Relaxed point defects in InAl3Te6 (P32)

Each is one defect in a periodic cell, named by the atoms that it adds and removes. Nearby atoms may have rearranged, and its site needn't be the most stable one. Unless it was free, the lattice is the bulk crystal's, which may come from another functional.

One Te vacancy (Al27In9Te53), relaxed in r2SCAN+rVV10:
89
Lattice="11.08 6.3971 0 0 12.7941 0 0 0 20.8002" pbc="T T T"
In 4.739 2.92 0.03
In 8.416 9.375 0.009
In 1.009 9.396 0.066
Te 1.227 13.496 2.444
Te 4.883 7.111 2.456
Te 8.558 13.421 2.474
Te 1.264 5.005 2.622
Te 8.608 4.996 2.631
Te 4.951 11.385 2.591
Te 8.694 9.087 2.811
Te 1.242 9.16 2.892
Te 4.991 15.501 2.869
Al 2.384 2.733 3.507
Al 6.079 5.07 3.453
Al 6.098 9.129 3.47
Al 9.828 11.419 3.468
Al 2.449 11.497 3.491
Al 9.691 15.493 3.47
Te 10.199 7.022 5.913
Te 2.68 7.28 5.911
Te 2.538 3.167 6.098
Te 5.938 5.104 6.102
Te 6.22 9.595 6.088
Te 9.761 11.363 6.118
Te 2.688 11.744 6.129
Te 9.486 15.748 6.113
In 4.596 13.929 6.841
Al 0.049 2.809 6.866
In 7.669 7.247 6.898
Al 3.689 9.414 6.898
Al 6.931 15.546 6.887
In 0.168 7.243 6.968
Te 11.047 17.743 9.347
Te 3.65 4.996 9.448
Te 7.348 11.406 9.417
Te 0.014 2.758 9.548
Te 7.315 15.571 9.539
Te 3.705 9.208 9.557
Te 3.618 13.542 9.578
Te 7.246 7.12 9.697
Te 10.918 13.512 9.766
Al 8.674 17.737 10.332
Al 1.268 4.944 10.396
Al 1.162 9.35 10.417
Al 8.556 9.351 10.385
Al 4.968 11.394 10.394
Al 4.811 2.946 10.473
Te 1.179 13.264 12.709
Te 4.844 6.865 12.767
Te 8.514 13.271 12.809
Te 8.699 5.038 12.996
Te 1.518 9.008 13.036
Te 8.896 9.012 13.013
Te 5.01 11.46 13.05
Te 1.305 5.052 13.053
Te 5.189 15.397 13.078
Al 6.186 4.956 13.803
In 6.164 8.988 13.847
Al 2.488 11.362 13.802
Al 9.867 11.354 13.818
In 2.449 2.585 13.867
In 9.865 15.387 13.862
Te 2.515 7.104 16.344
Te 9.898 7.12 16.326
Te 6.21 13.512 16.353
Te 6.119 5.013 16.486
Te 2.412 11.414 16.485
Te 9.805 11.41 16.501
Te 2.532 2.944 16.669
Te 6.221 9.34 16.653
Te 9.931 15.742 16.667
Al 7.54 7.118 17.34
Al 3.634 9.198 17.32
Al 11.029 9.199 17.327
Al 3.845 13.511 17.347
Al 7.345 15.599 17.326
Al 0.159 7.116 17.357
Te 7.201 11.546 19.706
Te 10.877 17.961 19.747
Te 3.539 5.128 19.78
Te 0.043 2.676 19.979
Te 7.071 6.998 19.957
Te 3.705 9.071 19.978
Te 3.378 13.368 19.965
Te 10.792 13.391 19.979
Te 7.441 15.463 19.984
Al 4.885 11.309 20.728
Al 1.196 4.924 20.758
Al 8.554 4.941 20.757

One Te vacancy (Al27In9Te53, charge -2), loosely relaxed in r2SCAN+rVV10:
89
Lattice="11.08 6.3971 0 0 12.7941 0 0 0 20.8002" pbc="T T T"
Al 1.17 4.895 0.001
Al 4.805 11.321 0.009
In 4.725 2.952 0.106
In 0.968 9.335 0.085
In 8.367 9.386 0.056
Te 4.932 7.142 2.469
Te 8.525 13.44 2.532
Te 1.27 13.469 2.5
Te 1.257 4.979 2.647
Te 8.625 4.999 2.632
Te 4.863 11.41 2.662
Te 8.672 9.116 2.846
Te 1.22 9.07 2.87
Te 5 15.56 2.917
Al 6.115 5.13 3.543
Al 6.073 9.189 3.52
Al 9.822 11.446 3.508
Al 9.698 15.499 3.542
Al 2.387 2.712 3.61
Al 2.338 11.395 3.62
Te 10.166 7.161 5.94
Te 2.803 6.979 6.022
Te 6.12 9.729 6.116
Te 9.727 11.44 6.141
In 4.693 13.514 6.062
Te 9.585 15.881 6.138
Te 2.586 3.131 6.155
Te 6.107 5.105 6.159
Te 2.112 11.294 6.194
In 0.225 7.341 6.842
Al 3.578 9.276 6.825
Al 0.095 2.926 6.854
In 7.622 7.376 6.88
Al 6.941 15.321 6.861
Te 3.81 13.531 9.253
Te 7.425 11.432 9.441
Te 0.078 2.815 9.543
Te 3.739 5.003 9.502
Te 3.739 9.203 9.534
Te 0.018 11.447 9.484
Te 7.433 15.652 9.576
Te 7.309 7.181 9.715
Te 10.986 13.559 9.7
Al 4.897 2.863 10.349
Al 4.978 11.438 10.267
Al 1.333 5.002 10.361
Al 1.215 9.372 10.389
Al 8.626 9.382 10.383
Al 8.7 17.785 10.398
Te 1.214 13.301 12.66
Te 4.853 6.873 12.773
Te 8.533 13.292 12.797
Te 1.31 5.082 13.041
Te 1.52 9.028 13.036
Te 8.909 9.033 13.028
Te 5 11.478 12.962
Te 5.196 15.396 13.019
Te 8.711 5.097 13.082
In 2.477 2.614 13.834
Al 6.182 4.941 13.787
In 6.158 9.028 13.803
Al 2.498 11.386 13.758
Al 9.879 11.373 13.805
In 9.865 15.417 13.851
Te 2.491 7.106 16.375
Te 9.883 7.114 16.35
Te 6.19 13.511 16.365
Te 6.092 5.001 16.488
Te 2.413 11.426 16.459
Te 9.788 11.399 16.498
Te 6.198 9.333 16.638
Te 2.51 2.934 16.663
Te 9.912 15.72 16.68
Al 7.513 7.112 17.337
Al 3.615 9.212 17.324
Al 11.013 9.194 17.344
Al 7.324 15.598 17.341
Al 0.128 7.096 17.376
Al 3.83 13.516 17.369
Te 3.5 5.122 19.795
Te 7.12 11.55 19.767
Te 10.885 17.93 19.762
Te 7.064 6.992 19.956
Te 3.668 9.081 19.979
Te 11.074 9.061 19.997
Te 10.751 13.344 19.989
Te 3.357 13.404 19.987
Te 7.415 15.477 19.998
Al 8.558 4.942 20.778

One Te vacancy (Al27In9Te53, charge -1, atomic moments summing to 0.5 μB), relaxed in r2SCAN+rVV10:
89
Lattice="11.08 6.3971 0 0 12.7941 0 0 0 20.8002" pbc="T T T"
In 0.995 9.355 0.045
In 8.388 9.38 0.031
In 4.734 2.93 0.079
Te 1.23 13.503 2.445
Te 4.906 7.138 2.454
Te 8.517 13.442 2.539
Te 1.251 4.992 2.643
Te 8.624 4.998 2.626
Te 4.885 11.418 2.621
Te 1.237 9.104 2.849
Te 8.666 9.115 2.832
Te 4.993 15.54 2.903
Al 6.101 5.112 3.487
Al 6.066 9.181 3.491
Al 2.358 11.447 3.517
Al 9.815 11.44 3.496
Al 9.714 15.501 3.501
Al 2.378 2.724 3.566
Te 10.161 7.121 5.93
Te 2.739 7.101 5.953
Te 2.582 3.108 6.135
Te 6.039 5.13 6.12
Te 6.126 9.693 6.098
Te 9.733 11.402 6.139
Te 2.343 11.527 6.122
Te 9.651 15.868 6.123
In 4.724 13.656 6.573
Al 3.58 9.347 6.832
Al 0.086 2.879 6.866
In 0.199 7.269 6.918
In 7.627 7.364 6.89
Al 7.051 15.517 6.853
Te 7.355 11.429 9.431
Te 11.049 17.803 9.415
Te 3.68 5.008 9.47
Te 3.689 9.22 9.524
Te 3.678 13.547 9.465
Te 0.034 2.795 9.553
Te 7.372 15.627 9.555
Te 7.252 7.17 9.705
Te 10.93 13.536 9.738
Al 4.946 11.417 10.347
Al 4.845 2.917 10.409
Al 1.29 4.978 10.385
Al 1.164 9.368 10.402
Al 8.573 9.379 10.38
Al 8.666 17.78 10.369
Te 1.168 13.276 12.724
Te 4.833 6.859 12.77
Te 8.512 13.276 12.8
Te 8.689 5.069 13.045
Te 1.502 9.015 13.032
Te 8.884 9.023 13.013
Te 4.988 11.455 13.017
Te 5.187 15.391 13.044
Te 1.297 5.065 13.052
In 2.458 2.598 13.849
Al 6.17 4.942 13.802
In 6.147 8.992 13.83
Al 2.477 11.365 13.794
Al 9.861 11.359 13.81
In 9.848 15.399 13.852
Te 9.891 7.111 16.328
Te 2.5 7.096 16.362
Te 6.199 13.502 16.353
Te 6.104 4.998 16.494
Te 2.409 11.407 16.485
Te 9.791 11.396 16.498
Te 6.214 9.323 16.647
Te 2.523 2.934 16.666
Te 9.917 15.721 16.67
Al 7.533 7.103 17.34
Al 3.631 9.193 17.321
Al 11.02 9.189 17.331
Al 7.332 15.586 17.335
Al 0.138 7.095 17.364
Al 3.837 13.507 17.353
Te 7.162 11.546 19.726
Te 10.882 17.94 19.743
Te 3.519 5.122 19.8
Te 0.013 2.668 19.985
Te 7.069 6.991 19.956
Te 3.7 9.07 19.976
Te 3.371 13.384 19.97
Te 10.767 13.356 19.984
Te 7.428 15.464 19.994
Al 1.181 4.902 20.786
Al 4.848 11.318 20.764
Al 8.56 17.73 20.763

One Te vacancy (Al27In9Te53, charge +2), loosely relaxed in r2SCAN+rVV10:
89
Lattice="11.08 6.3971 0 0 12.7941 0 0 0 20.8002" pbc="T T T"
In 1.061 9.448 0
Te 4.887 7.114 2.446
Te 8.691 13.539 2.438
Te 8.666 5.023 2.605
Te 1.272 5.082 2.563
Te 5.037 11.439 2.592
Te 1.136 0.684 2.709
Te 5.055 15.537 2.675
Al 2.478 2.782 2.788
Te 8.688 9.113 2.811
Te 1.359 9.184 2.823
Al 6.145 5.107 3.415
Al 9.803 11.435 3.419
Al 6.089 9.135 3.461
Al 2.575 11.457 3.524
Al 9.856 15.582 3.489
Te 6.521 13.717 5.538
Te 2.708 7.015 5.894
Te 10.16 7.183 5.972
Te 5.981 5.01 6.071
Te 6.158 9.506 6.103
Te 9.704 11.576 6.084
Te 9.955 16.07 6.101
Te 2.534 11.472 6.2
Al 3.641 9.167 6.906
Al 7.436 15.732 6.857
In 7.571 7.182 6.962
In 0.263 7.356 7.023
Al 10.48 9.381 7.126
In 4.808 12.819 7.398
Te 3.517 4.802 9.244
Te 11.002 17.776 9.417
Te 7.172 11.404 9.496
Te 7.335 15.544 9.517
Te 3.627 9.087 9.597
Te 7.137 7.078 9.746
Te 10.958 9.197 9.659
Te 3.487 13.421 9.778
Te 10.835 13.519 9.773
Al 4.798 2.915 10.431
Al 1.238 4.992 10.425
Al 8.627 17.722 10.394
Al 1.093 9.345 10.456
Al 8.397 9.32 10.483
Al 4.833 11.253 10.576
Te 1.215 13.274 12.679
Te 4.808 6.824 12.79
Te 8.506 13.24 12.788
Te 8.705 5.042 13.034
Te 5.22 15.393 13.034
Te 1.299 5.052 13.066
Te 1.494 8.999 13.057
Te 8.849 8.986 13.07
Te 4.999 11.408 13.18
Al 6.192 4.944 13.822
Al 9.852 11.339 13.835
In 9.84 15.365 13.848
In 2.488 2.595 13.857
In 6.122 8.914 13.934
Al 2.455 11.348 13.851
Te 2.528 7.144 16.312
Te 9.896 7.137 16.315
Te 6.198 13.51 16.349
Te 6.108 5.014 16.496
Te 2.368 11.433 16.521
Te 9.801 11.431 16.51
Te 2.532 2.959 16.648
Te 9.93 15.766 16.63
Te 6.234 9.35 16.701
Al 7.542 7.113 17.348
Al 0.165 7.151 17.31
Al 3.638 9.225 17.323
Al 11.031 9.213 17.313
Al 3.826 13.526 17.33
Al 7.358 15.602 17.288
Te 3.502 5.226 19.661
Te 7.248 11.589 19.736
Te 10.915 18.017 19.716
Te 10.774 13.476 19.933
Te 7.497 15.473 19.943
Te 0.061 2.704 19.981
Te 7.079 6.999 19.966
Te 3.754 9.102 19.981
Te 3.397 13.42 19.97
In 4.79 3.03 20.611
Al 1.168 5.005 20.649
Al 4.913 11.357 20.708
Al 8.599 17.752 20.723
In 8.424 9.375 20.785

One Te vacancy (Al27In9Te53, charge +1, atomic moments summing to 0.6 μB), relaxed in r2SCAN+rVV10:
89
Lattice="11.08 6.3971 0 0 12.7941 0 0 0 20.8002" pbc="T T T"
In 1.051 9.394 0.012
In 8.454 9.355 0.032
Te 4.924 7.142 2.418
Te 1.334 5.059 2.549
Te 1.134 0.719 2.629
Te 4.939 11.433 2.609
Te 8.608 13.354 2.604
Te 8.67 17.742 2.607
Al 2.526 2.764 2.84
Te 1.279 9.135 2.821
Te 8.7 9.054 2.843
Te 5.114 15.495 2.79
Al 6.15 5.127 3.421
Al 6.091 9.175 3.489
Al 9.904 11.33 3.517
Al 9.769 15.463 3.504
Al 2.449 11.437 3.555
Te 2.739 7.141 5.881
Te 10.178 6.938 6.041
Te 5.987 5.17 6.06
Te 6.174 9.688 6.092
Te 2.313 11.51 6.145
Te 9.682 15.787 6.133
Te 10.069 11.141 6.15
Te 5.556 13.826 6.283
Al 3.621 9.361 6.84
In 0.233 7.184 6.944
In 7.627 7.375 6.908
Al 7.139 15.74 6.92
Al 0.316 2.585 7.015
In 3.003 1.881 7.115
Te 3.582 4.753 9.16
Te 7.321 11.423 9.404
Te 3.697 9.129 9.521
Te 11.071 17.743 9.453
Te 7.384 15.594 9.57
Te 7.193 7.125 9.718
Te 11.027 9.123 9.665
Te 10.938 13.475 9.739
Te 3.485 13.507 9.879
Al 1.274 4.901 10.354
Al 1.18 9.299 10.427
Al 8.473 9.359 10.411
Al 4.935 11.311 10.359
Al 8.67 17.779 10.38
Al 4.861 2.911 10.453
Te 1.23 13.252 12.696
Te 4.84 6.86 12.807
Te 8.536 13.261 12.756
Te 1.359 5.057 13.008
Te 8.731 5.069 13.038
Te 8.895 9.011 13.021
Te 5.028 11.444 13.02
Te 1.525 8.964 13.053
Te 5.24 15.434 13.062
Al 6.219 4.981 13.84
Al 2.528 11.295 13.809
Al 9.903 11.356 13.77
In 9.86 15.38 13.832
In 2.513 2.612 13.852
In 6.174 8.989 13.866
Te 9.943 7.108 16.321
Te 6.228 13.49 16.334
Te 2.547 7.086 16.351
Te 6.144 4.998 16.515
Te 2.421 11.397 16.48
Te 9.828 11.41 16.454
Te 2.556 2.926 16.646
Te 9.955 15.736 16.635
Te 6.257 9.336 16.664
Al 0.172 7.115 17.323
Al 7.576 7.106 17.336
Al 3.667 9.185 17.316
Al 11.049 9.206 17.304
Al 3.864 13.494 17.331
Al 7.382 15.572 17.306
Te 3.579 5.152 19.697
Te 10.935 17.981 19.725
Te 7.241 11.539 19.752
Te 10.788 13.409 19.946
Te 0.08 2.691 19.964
Te 7.117 6.985 19.957
Te 3.75 9.065 19.971
Te 3.425 13.379 19.961
Te 7.527 15.427 19.963
In 4.83 2.954 20.716
Al 1.228 4.964 20.655
Al 4.91 11.307 20.743
Al 8.614 17.72 20.73

One Te vacancy (Al27In9Te53), relaxed in HSE06:
89
Lattice="11.08 6.3971 0 0 12.7941 0 0 0 20.8002" pbc="T T T"
In 4.738 2.913 0.024
In 8.411 9.369 0.007
In 1.008 9.389 0.062
Te 1.245 13.497 2.446
Te 4.898 7.11 2.454
Te 8.573 13.425 2.473
Te 1.255 4.986 2.614
Te 8.603 4.978 2.622
Te 4.94 11.364 2.581
Te 8.678 9.114 2.809
Te 1.229 9.18 2.888
Te 4.972 15.534 2.856
Al 2.379 2.733 3.515
Al 6.087 5.077 3.453
Al 6.091 9.127 3.477
Al 9.832 11.426 3.47
Al 2.452 11.498 3.492
Al 9.69 15.491 3.477
Te 10.183 7.051 5.924
Te 2.669 7.297 5.915
Te 2.545 3.182 6.093
Te 5.94 5.1 6.093
Te 6.219 9.581 6.089
Te 9.784 11.36 6.114
Te 2.719 11.757 6.12
Te 9.475 15.741 6.116
Al 0.062 2.818 6.87
In 7.659 7.243 6.901
Al 3.688 9.422 6.89
In 4.587 13.949 6.852
Al 6.926 15.559 6.894
In 0.166 7.246 6.965
Te 7.341 11.388 9.419
Te 11.038 17.726 9.354
Te 3.644 4.981 9.453
Te 3.691 9.226 9.546
Te 11.079 9.173 9.545
Te 7.305 15.58 9.538
Te 3.642 13.536 9.573
Te 7.264 7.116 9.695
Te 10.935 13.512 9.76
Al 8.671 17.729 10.33
Al 1.268 4.94 10.394
Al 1.16 9.348 10.424
Al 8.552 9.349 10.393
Al 4.968 11.388 10.395
Al 4.809 2.942 10.473
Te 1.204 13.267 12.717
Te 4.864 6.869 12.77
Te 8.536 13.273 12.815
Te 1.304 5.038 13.043
Te 1.518 9.015 13.039
Te 8.89 9.022 13.015
Te 5.013 11.446 13.043
Te 8.696 17.813 12.986
Te 5.194 15.405 13.073
Al 6.194 4.957 13.801
Al 2.5 11.361 13.8
Al 9.877 11.354 13.817
In 2.461 2.587 13.867
In 6.168 8.988 13.853
In 9.873 15.388 13.863
Te 9.885 7.142 16.333
Te 2.503 7.124 16.356
Te 6.201 13.525 16.359
Te 6.139 5.012 16.478
Te 2.43 11.415 16.477
Te 9.819 11.411 16.494
Te 2.524 2.924 16.662
Te 6.215 9.327 16.654
Te 9.92 15.726 16.664
Al 7.538 7.118 17.346
Al 3.635 9.204 17.321
Al 11.028 9.205 17.327
Al 7.341 15.601 17.329
Al 0.153 7.116 17.363
Al 3.847 13.51 17.353
Te 7.19 11.533 19.713
Te 3.527 5.115 19.795
Te 10.865 17.943 19.755
Te 0.032 2.674 19.974
Te 7.076 6.995 19.958
Te 3.698 9.069 19.973
Te 3.388 13.361 19.965
Te 10.799 13.388 19.983
Te 7.435 15.46 19.981
Al 4.879 11.297 20.727
Al 1.186 4.913 20.757
Al 8.545 17.723 20.754

One Te vacancy (Al27In9Te53, charge -1, atomic moments summing to 0.5 μB), relaxed in HSE06:
89
Lattice="11.08 6.3971 0 0 12.7941 0 0 0 20.8002" pbc="T T T"
In 0.987 9.349 0.041
In 8.386 9.373 0.032
In 4.731 2.923 0.071
Te 1.256 13.498 2.435
Te 4.925 7.134 2.453
Te 8.535 13.446 2.534
Te 1.239 4.969 2.631
Te 8.616 4.983 2.62
Te 4.868 11.389 2.613
Te 1.223 9.121 2.835
Te 8.653 9.135 2.829
Te 4.963 15.57 2.89
Al 6.107 5.113 3.492
Al 6.063 9.175 3.495
Al 2.356 11.446 3.524
Al 9.817 11.444 3.494
Al 9.712 15.501 3.504
Al 2.363 2.717 3.577
Te 10.154 7.139 5.94
Te 2.734 7.103 5.973
Te 2.584 3.125 6.13
Te 6.03 5.135 6.117
Te 6.123 9.671 6.096
Te 9.752 11.398 6.131
Te 2.359 11.541 6.119
Te 9.645 15.867 6.12
In 4.744 13.673 6.571
Al 3.572 9.355 6.823
Al 0.095 2.886 6.863
In 0.196 7.271 6.914
In 7.624 7.358 6.893
Al 7.054 15.543 6.862
Te 7.348 11.413 9.439
Te 11.044 17.795 9.423
Te 0.016 2.808 9.544
Te 3.674 5.002 9.476
Te 3.671 9.231 9.511
Te 3.713 13.543 9.463
Te 7.354 15.641 9.558
Te 7.276 7.164 9.703
Te 10.961 13.531 9.729
Al 4.943 11.407 10.347
Al 4.836 2.918 10.415
Al 1.291 4.966 10.387
Al 1.161 9.37 10.41
Al 8.57 9.378 10.389
Al 8.667 17.771 10.372
Te 1.179 13.278 12.732
Te 4.851 6.863 12.779
Te 8.526 13.278 12.812
Te 1.3 5.047 13.048
Te 8.693 5.057 13.041
Te 1.503 9.027 13.037
Te 8.889 9.034 13.017
Te 4.996 11.44 13.011
Te 5.192 15.405 13.044
In 2.469 2.594 13.848
Al 6.183 4.946 13.799
In 6.158 8.994 13.832
Al 2.492 11.37 13.788
Al 9.873 11.362 13.811
In 9.858 15.402 13.854
Te 9.877 7.134 16.334
Te 2.489 7.116 16.368
Te 6.19 13.521 16.36
Te 6.125 5.001 16.483
Te 2.433 11.409 16.473
Te 9.809 11.398 16.492
Te 6.203 9.308 16.644
Te 2.512 2.916 16.658
Te 9.904 15.707 16.666
Al 7.529 7.105 17.347
Al 3.628 9.199 17.326
Al 11.019 9.195 17.332
Al 7.328 15.593 17.337
Al 0.135 7.099 17.367
Al 3.838 13.508 17.361
Te 7.15 11.528 19.737
Te 10.866 17.921 19.744
Te 3.505 5.104 19.81
Te 0.005 2.667 19.979
Te 7.079 6.988 19.96
Te 3.689 9.072 19.975
Te 3.373 13.379 19.972
Te 10.769 13.355 19.979
Te 7.424 15.461 19.988
Al 1.169 4.895 20.783
Al 4.839 11.308 20.763
Al 8.552 17.717 20.763

One Te vacancy (Al27In9Te53, charge -2), relaxed in HSE06:
89
Lattice="11.08 6.3971 0 0 12.7941 0 0 0 20.8002" pbc="T T T"
Al 1.159 4.892 -0.001
Al 4.806 11.304 0.01
In 4.722 2.948 0.1
In 0.965 9.328 0.074
In 8.363 9.38 0.058
Te 4.952 7.142 2.458
Te 8.539 13.449 2.528
Te 1.29 13.467 2.48
Te 1.241 4.948 2.638
Te 8.62 4.977 2.625
Te 4.843 11.391 2.658
Te 1.209 9.099 2.849
Te 8.658 9.135 2.846
Te 4.97 15.587 2.912
Al 6.121 5.135 3.54
Al 6.067 9.187 3.519
Al 9.818 11.453 3.505
Al 9.702 15.496 3.549
Al 2.371 2.701 3.625
Al 2.333 11.405 3.628
Te 10.161 7.175 5.949
Te 2.795 6.976 6.041
Te 6.108 5.12 6.146
Te 6.112 9.703 6.11
Te 9.75 11.439 6.132
In 4.721 13.511 6.06
Te 9.603 15.889 6.139
Te 2.588 3.152 6.153
Te 2.105 11.309 6.19
Al 0.102 2.931 6.848
In 0.223 7.341 6.847
Al 3.56 9.285 6.809
In 7.622 7.375 6.881
Al 6.957 15.351 6.866
Te 3.844 13.536 9.264
Te 0.062 2.825 9.534
Te 3.727 4.994 9.499
Te 3.717 9.215 9.514
Te 0.01 11.438 9.487
Te 7.408 11.416 9.457
Te 7.418 15.661 9.587
Te 7.326 7.174 9.71
Te 11.011 13.552 9.696
Al 4.969 11.429 10.276
Al 4.89 2.869 10.359
Al 1.331 4.988 10.365
Al 1.208 9.374 10.398
Al 8.622 9.378 10.388
Al 8.698 17.776 10.402
Te 1.215 13.301 12.686
Te 4.862 6.873 12.784
Te 8.545 13.292 12.812
Te 1.316 5.067 13.04
Te 1.523 9.044 13.041
Te 8.912 9.047 13.03
Te 5.012 11.462 12.965
Te 5.203 15.408 13.026
Te 8.719 5.086 13.081
In 2.489 2.614 13.831
Al 6.198 4.945 13.782
In 6.169 9.024 13.808
Al 2.515 11.392 13.757
Al 9.893 11.377 13.806
In 9.874 15.42 13.85
Te 9.869 7.135 16.35
Te 2.479 7.125 16.376
Te 6.181 13.528 16.371
Te 6.123 5.004 16.474
Te 2.438 11.428 16.451
Te 9.81 11.401 16.492
Te 6.189 9.316 16.637
Te 2.499 2.916 16.653
Te 9.899 15.706 16.671
Al 7.513 7.114 17.348
Al 3.614 9.215 17.324
Al 11.01 9.198 17.344
Al 7.322 15.601 17.342
Al 0.126 7.101 17.379
Al 3.831 13.519 17.376
Te 3.485 5.106 19.799
Te 7.113 11.528 19.764
Te 10.866 17.906 19.766
Te 7.069 6.992 19.962
Te 3.664 9.08 19.972
Te 11.063 9.068 19.99
Te 10.749 13.341 19.984
Te 3.371 13.392 19.991
Te 7.408 15.475 19.99
Al 8.546 17.724 20.778
